Relaxed point defects in Ir19Al16Si26 (C2)

Each is one defect in a periodic cell, named by the atoms that it adds and removes. Nearby atoms may have rearranged, and its site needn't be the most stable one. Unless it was free, the lattice is the bulk crystal's, which may come from another functional.

One Ir vacancy (Al16Ir18Si26), relaxed in r2SCAN:
60
Lattice="12.0514 0 0.0185 18.0771 6.0024 0.0277 -5.9855 0 12.6925" pbc="T T T"
Al 4.5 1.479 0.034
Ir 10.046 2.055 0.062
Ir 16.087 3.966 0.076
Al 22.568 4.541 0.067
Al 2.013 0.01 1.371
Ir 6.071 0.006 1.446
Si 10.094 0.006 1.404
Si 12.071 1.976 1.376
Si 18.095 4.071 1.41
Al 9.008 3.037 2.16
Al 15.039 2.957 2.162
Ir 0.001 0.042 2.834
Si 6.052 2.004 2.88
Si 12.072 3.999 2.865
Si 26.126 5.987 2.915
Si 22.286 5.981 2.987
Si 13.564 1.481 4.215
Al 16.575 4.505 4.247
Al 19.607 4.512 4.233
Al 10.541 1.499 4.256
Ir 3.995 1.975 4.308
Ir 8.051 2.001 4.308
Ir 14.052 3.94 4.321
Ir 10.067 3.988 4.319
Ir 0.055 0.034 5.615
Si 6.034 1.99 5.659
Si 12.061 4.033 5.714
Si 22.125 5.983 5.723
Si 26.1 5.981 5.71
Si 9.059 2.984 6.365
Si 15.084 2.992 6.374
Si 18.108 4.033 7.034
Si 20.095 5.983 7.043
Ir 6.011 0.034 7.096
Si 12.084 1.99 7.07
Si 16.121 5.981 7.057
Ir 2.071 1.975 8.403
Ir 10.066 2.001 8.421
Ir 16.116 3.94 8.427
Ir 20.102 3.988 8.429
Si 4.553 1.481 8.515
Al 7.577 1.499 8.473
Al 10.561 4.512 8.515
Al 13.594 4.505 8.5
Si 12.065 2.004 9.849
Si 19.934 5.981 9.78
Ir 6.065 0.042 9.877
Si 18.096 3.999 9.883
Si 16.094 5.987 9.851
Al 9.11 3.037 10.57
Al 15.13 2.957 10.586
Si -4.028 0.006 11.307
Ir -0.005 0.006 11.265
Al 4.053 0.01 11.34
Si 12.074 4.071 11.338
Si 6.046 1.976 11.353
Al 1.566 1.479 12.677
Ir 8.072 2.055 12.667
Ir 14.082 3.966 12.672
Al 19.652 4.541 12.699
